Relaxed structures: amorphous Fe83B12Ni5

A learned potential made each cell by melting and quenching, and DFT then relaxed it at 0 K.

A cell of the glass, with its volume free (12 B, 83 Fe and 5 Ni atoms), relaxed in r2SCAN:
100
Lattice="10.3789 0 0 0 10.3789 0 0 0 10.3789" pbc="T T T"
Fe 7.44 2.764 0.191
Fe 9.26 9.397 0.232
Fe 9.571 1.434 0.289
Fe 4.962 8.763 0.537
Fe 1.252 10.224 0.545
Fe 3.567 0.645 0.776
B 4.034 5.168 0.83
Fe 0.667 6.786 0.841
Fe 6.881 0.007 0.922
Ni 1.594 4.567 0.93
Fe 6.371 4.987 1.04
Fe 3.501 3.133 1.208
Fe 7.227 7.573 1.218
Fe 9.945 3.567 1.403
Fe 2.767 8.477 1.5
Fe 8.595 5.545 1.591
B 9.274 7.61 1.567
Fe 5.648 2.109 1.751
Fe 4.8 6.819 1.86
Fe 1.519 2.075 1.984
Fe 8.324 1.695 2.307
Fe 0.609 8.376 2.525
Fe 10.329 0.539 2.619
Fe 2.602 6.168 2.559
Ni 4.679 10.043 2.599
Fe 8.533 9.476 2.682
Fe 7.241 3.712 2.997
Fe 0.182 5.701 2.997
Fe 2.215 10.277 2.993
Fe 4.621 4.35 3.069
Fe 6.669 6.02 3.212
Fe 6.287 8.437 3.25
Fe 3.736 1.771 3.314
Fe 2.06 3.906 3.48
Fe 6.761 0.485 3.624
Fe 8.749 7.373 3.597
Fe 9.796 3.145 3.821
Fe 3.34 8.391 3.812
B 7.819 2.191 4.286
Fe 4.704 6.614 4.392
Fe 1.397 1.583 4.535
Fe 5.785 2.401 4.548
Ni 8.407 5.227 4.616
Fe 0.298 9.281 4.617
Fe 9.202 0.911 4.843
Fe 1.471 7.12 4.755
Fe 5.279 9.713 5.109
Fe 8.048 9.264 5.221
Fe 0.284 4.906 5.269
Fe 3.659 2.994 5.421
Fe 5.859 4.711 5.357
Fe 2.994 5.318 5.417
Fe 6.878 7.216 5.418
B 1.609 3.365 5.479
Fe 2.827 10.268 5.584
Fe 9.506 7.173 5.861
Fe 7.909 3.285 6.031
Fe 3.782 8.05 6.195
Fe 7.038 0.989 6.377
B 7.54 5.442 6.402
Fe 0.616 0.208 6.503
Fe 10.279 2.595 6.542
B 5.814 2.937 6.518
Fe 4.551 1.298 6.806
B 0.858 6.235 6.811
Fe 1.341 8.311 6.941
B 9.053 0.821 7.05
Fe 5.303 6.388 7.085
B 4.457 9.71 7.139
Fe 1.706 4.379 7.216
Ni 6.378 8.945 7.154
Fe 2.189 2.088 7.349
Fe 9.438 4.972 7.344
Fe 4.373 4.071 7.538
Fe 9.126 9.036 7.679
Fe 2.926 6.35 7.799
Fe 7.84 6.868 7.847
B 10.056 7.139 7.885
Fe 6.817 4.568 8.198
Fe 2.676 10.25 8.267
Fe 6.27 2.229 8.414
Fe 8.681 2.566 8.395
Fe 4.197 8.237 8.574
Fe 0.122 0.623 8.7
Fe 7.851 0.329 8.866
Fe 5.305 0.014 9.009
Ni 0.389 3.446 8.988
Fe 0.835 5.796 9.039
Fe 3.948 1.989 9.14
Fe 1.098 8.406 9.306
Fe 2.927 4.342 9.416
Fe 6.92 8.447 9.399
Fe 8.827 4.707 9.717
Fe 5.262 6.301 9.657
Fe 9.172 7.149 9.805
B 7.32 6.212 9.887
Fe 1.78 2.034 9.984
Fe 5.205 3.698 9.996
B 3.044 9.158 10.015
Fe 2.948 6.768 10.296

A cell of the glass, with its volume free (12 B, 83 Fe and 5 Ni atoms), relaxed in r2SCAN:
100
Lattice="10.3571 0 0 0 10.3571 0 0 0 10.3571" pbc="T T T"
Fe 3.076 5.221 0.038
Ni 5.055 6.325 0.185
Fe 0.534 9.358 0.249
Fe 8.442 0.269 0.391
Fe 4.407 1.553 0.505
Fe 0.239 1.612 0.642
B 6.589 2.016 0.718
Fe 7.04 4.067 0.771
Fe 0.964 6.853 0.76
B 3.805 9.917 0.894
Fe 1.133 4.347 1.213
Fe 6.161 0.024 1.29
Fe 8.94 8.359 1.428
Fe 2.287 0.975 1.68
Fe 9.33 3.591 1.672
Fe 9.208 5.951 1.663
Fe 4.821 8.158 1.735
Ni 6.85 6.503 1.762
Fe 3.287 3.255 1.954
Fe 2.256 8.96 2.023
Fe 4.979 4.949 2.116
Fe 2.934 6.417 2.155
Fe 7.986 1.873 2.256
Fe 10.22 10.346 2.311
Ni 5.576 2.4 2.529
B 8.22 10.145 2.535
B 1.024 5.801 2.649
Fe 6.962 8.53 2.87
Fe 4.164 0.038 2.958
Fe 0.601 2.338 3.001
Fe 0.455 7.741 3.133
Fe 7.296 4.383 3.235
Fe 6.655 0.445 3.672
B 8.969 3.07 3.813
Fe 10.1 4.806 3.822
Fe 8.199 6.569 3.795
Fe 2.143 4.158 3.91
B 3.687 5.584 3.852
Fe 5.509 6.537 3.894
Fe 2.925 1.817 3.987
Fe 1.346 0.012 4.109
Fe 3.321 7.9 4.053
Fe 9.072 1.066 4.264
Fe 4.776 3.758 4.328
Fe 9.09 9.025 4.311
Fe 5.358 9.076 4.52
Fe 1.734 6.352 4.669
Ni 7.005 2.594 4.767
Fe 4.986 1.256 5.318
Fe 9.88 6.707 5.394
Fe 0.423 2.494 5.459
Fe 7.096 7.915 5.452
Fe 3.367 9.76 5.551
Fe 8.715 4.207 5.687
Fe 1.036 8.664 5.685
Fe 6.368 5.223 5.785
Fe 3.705 5.305 5.928
Fe 7.373 10.315 5.857
B 8.08 6.239 6.02
Fe 3.013 2.852 6.054
B 2.763 7.514 6.165
Fe 9.861 0.288 6.351
Fe 1.075 4.651 6.377
Fe 4.832 7.401 6.35
Fe 1.864 0.607 6.795
Fe 5.414 3.21 6.924
Fe 8.013 2.043 7.013
B 6.108 1.169 7.093
Fe 9.024 8.461 7.106
Fe 5.369 9.616 7.075
Fe 1.005 6.928 7.247
Fe 9.23 5.752 7.629
Fe 7.109 7.072 7.671
Fe 9.705 3.415 7.842
Fe 3.052 8.904 7.827
Fe 3.974 1.442 8.043
Fe 1.445 2.491 8.01
Fe 3.278 4.04 8.093
Fe 5.319 5.434 8.122
Fe 3.167 6.479 8.11
Fe 7.365 4.162 8.239
Fe 0.697 9.163 8.215
Fe 7.56 10.233 8.292
Fe 9.996 0.91 8.719
Fe 5.217 7.807 8.827
Fe 1.108 5.018 8.951
Fe 6.254 1.767 9.075
B 1.486 7.33 9.187
B 9.155 9.246 9.35
Fe 9.715 7.25 9.403
Ni 4.891 9.923 9.547
Fe 2.397 0.26 9.596
B 0.25 3.192 9.745
Fe 4.976 3.672 9.847
Fe 7.327 6.1 9.801
Fe 8.438 2.478 9.854
Fe 9.308 4.847 9.91
Fe 2.413 2.778 10.094
Fe 7.139 8.458 10.19
Fe 3.098 8.041 10.281

A cell of the glass, with its volume free (12 B, 83 Fe and 5 Ni atoms), relaxed in r2SCAN:
100
Lattice="10.3752 0 0 0 10.3752 0 0 0 10.3752" pbc="T T T"
Fe 4.716 8.84 0.063
Fe 8.904 3.466 0.183
B 3.381 4.629 0.332
Fe 1.685 3.5 0.445
Fe 7.963 0.998 0.529
Fe 2.542 1.209 0.525
Fe 0.482 9.948 0.626
Fe 0.176 5.511 0.656
B 3.182 7.589 0.732
Fe 5.322 0.734 0.864
B 7.402 4.783 0.959
Fe 6.845 6.702 1.019
Fe 6.879 9.16 1.014
Fe 5.172 4.767 1.334
Fe 1.248 7.759 1.329
Fe 6.822 2.92 1.513
Fe 9.185 7.586 1.538
Fe 2.607 5.808 1.759
Fe 2.793 9.548 1.782
Fe 4.815 7.204 1.953
Fe 9.215 2.085 2.196
Fe 8.948 9.933 2.222
Fe 3.198 3.516 2.323
Fe 8.921 4.668 2.416
Fe 1.023 1.107 2.58
Ni 0.843 4.079 2.595
Fe 3.744 1.189 2.746
Fe 6.845 0.76 2.938
Fe 4.919 9.441 2.899
Fe 6.693 5.164 3.104
Fe 6.933 8.006 3.103
Fe 0.597 6.486 3.164
Fe 5.335 2.851 3.37
Ni 2.934 7.721 3.396
Fe 0.521 8.999 3.385
Fe 4.339 5.44 3.609
Fe 8.684 6.557 3.826
Fe 7.676 2.979 3.987
B 4.965 7.624 4.002
Fe 1.976 2.593 4.252
Fe 10.021 2.943 4.275
B 10.177 4.994 4.334
B 5.01 0.541 4.377
Fe 9.012 0.672 4.416
B 3.711 3.619 4.416
Fe 2.397 10.295 4.373
Fe 2.048 5.177 4.551
Fe 6.549 9.588 4.833
Fe 8.688 8.625 4.94
Fe 6.416 6.575 5.07
Fe 4.168 9.006 5.381
Fe 6.463 1.644 5.478
Fe 5.508 4.183 5.45
Fe 8.389 4.735 5.492
Fe 1.961 7.868 5.462
Fe 3.738 1.657 5.59
Fe 4.051 6.562 5.692
Fe 10.321 6.573 5.776
Ni 0.281 9.492 5.834
B 8.246 6.909 5.917
Fe 0.874 1.404 5.977
Fe 8.847 2.188 6.327
Fe 0.479 4.028 6.286
Fe 3.062 3.869 6.389
Fe 8.08 10.218 6.79
Fe 5.29 0.088 6.882
Fe 6.405 8.161 6.869
Fe 2.142 5.914 7.132
Fe 2.537 10.076 7.099
Fe 6.951 3.528 7.189
B 6.815 1.421 7.515
Fe 7.555 5.914 7.527
Fe 5.066 5.5 7.573
Fe 8.932 8.094 7.577
Fe 4.797 2.55 7.712
Fe 1.126 8.044 7.662
B 0.04 2.331 7.755
Fe 3.719 7.823 7.766
Fe 2.139 2.069 8.06
Ni 10.207 6.017 8.103
Fe 0.061 10.358 8.106
Fe 9.017 3.941 8.213
B 5.149 9.046 8.405
Fe 8.567 1.548 8.635
Fe 0.978 4.072 8.696
Ni 3.348 4.274 8.769
Fe 3.999 0.473 9
Fe 6.612 10.22 9.035
B 1.787 0.405 9.188
Fe 6.504 7.508 9.151
Fe 6.437 2.26 9.469
Fe 6.417 4.701 9.502
Fe 2.334 8.884 9.644
Fe 2.044 6.281 9.652
Fe 0.004 7.797 9.698
Fe 8.728 9.427 9.721
Fe 8.516 6.128 9.841
Fe 0.203 1.776 9.93
Fe 4.452 6.316 9.926
Fe 4.302 2.763 10.348

A cell of the glass, with its volume free (12 B, 83 Fe and 5 Ni atoms), relaxed in r2SCAN:
100
Lattice="10.3825 0 0 0 10.3825 0 0 0 10.3825" pbc="T T T"
Fe 4.931 7.144 0.389
B 1.944 0.552 0.57
B 0.776 7.943 0.646
Fe 5.92 9.433 0.703
Fe 10.109 3.513 1.009
Fe 1.899 4.608 1.038
Fe 2.623 6.887 0.982
Fe 0 0.952 1.123
Fe 3.786 0.74 1.186
Fe 5.944 1.887 1.255
Fe 3.866 3.286 1.284
Fe 6.347 5.543 1.251
Fe 9.318 8.698 1.319
Fe 7.887 0.465 1.382
B 4.06 5.319 1.416
Ni 8.72 6.199 1.898
Fe 4.093 8.764 2.05
Fe 1.583 9.287 2.005
Fe 7.708 3.764 2.165
Fe 6.866 7.952 2.334
Fe 1.689 2.082 2.444
Fe 0.698 6.788 2.475
Fe 9.24 2.077 2.838
Fe 4.786 6.619 2.791
Fe 5.635 0.018 2.894
Fe 5.35 4.144 3.014
Fe 0.389 4.29 3.15
Fe 4.032 2.071 3.287
Fe 2.876 4.98 3.255
Fe 7.995 9.841 3.434
Fe 0.222 0.2 3.614
Fe 6.675 2.009 3.727
B 9.378 5.764 3.737
Fe 2.79 7.544 3.696
Fe 2.991 10.222 3.663
Fe 7.112 6.062 3.804
Fe 9.396 7.846 3.819
Fe 5.134 8.528 4.497
Fe 8.85 3.882 4.57
Fe 0.332 2.441 4.942
Fe 0.772 6.059 4.916
Fe 1.138 8.731 4.926
B 6.728 0.045 4.955
Fe 4.797 0.679 5.032
Fe 8.68 1.128 4.993
Fe 4.684 5.843 4.972
Fe 6.649 4.07 5.137
B 9.438 9.556 5.081
Ni 2.154 3.906 5.267
Fe 7.467 8.376 5.308
Fe 4.476 3.188 5.365
Fe 2.454 1.427 5.588
Fe 8.784 6.129 5.734
Fe 2.656 6.986 6.086
Fe 3.262 9.452 6.068
Fe 6.635 1.816 6.159
Fe 0.375 0.268 6.419
Ni 6.583 5.979 6.483
Fe 9.745 8.149 6.528
Fe 10.276 4.426 6.592
B 1.934 5.091 6.813
Ni 4.958 7.642 6.785
B 7.958 4.437 6.868
Fe 5.935 9.845 6.951
Fe 8.352 10.279 7.035
Fe 8.807 2.46 7.083
Fe 4.082 5.38 7.224
Fe 4.429 1.342 7.274
Fe 0.988 2.504 7.433
Fe 3.115 3.284 7.561
Fe 5.732 3.667 7.61
Fe 0.685 6.566 7.683
Fe 7.511 7.9 7.674
Fe 1.621 8.87 7.766
B 3.877 9.393 8.018
Fe 8.756 5.94 8.231
Fe 2.41 0.697 8.512
Fe 6.763 1.649 8.584
B 7.776 3.822 8.555
Fe 3.331 7.174 8.646
Ni 10.009 0.999 8.713
Fe 1.791 4.895 8.945
Fe 6.235 5.875 8.892
Fe 5.516 8.364 8.928
Fe 10.003 3.82 8.986
Fe 9.61 8.333 9.028
Fe 4.987 0.235 9.333
Fe 7.503 9.831 9.324
Fe 4.297 2.432 9.5
B 1.417 7.596 9.479
Fe 4.096 4.901 9.721
Fe 0.813 9.721 9.947
Fe 1.876 2.537 10.081
Fe 6.299 3.625 10.105
Fe 3.192 9.085 10.081
Fe 8.469 2.223 10.176
B 9.227 10.277 10.237
Fe 8.277 4.888 10.336
Fe 7.615 7.399 10.285
Fe 10.356 6.123 10.376
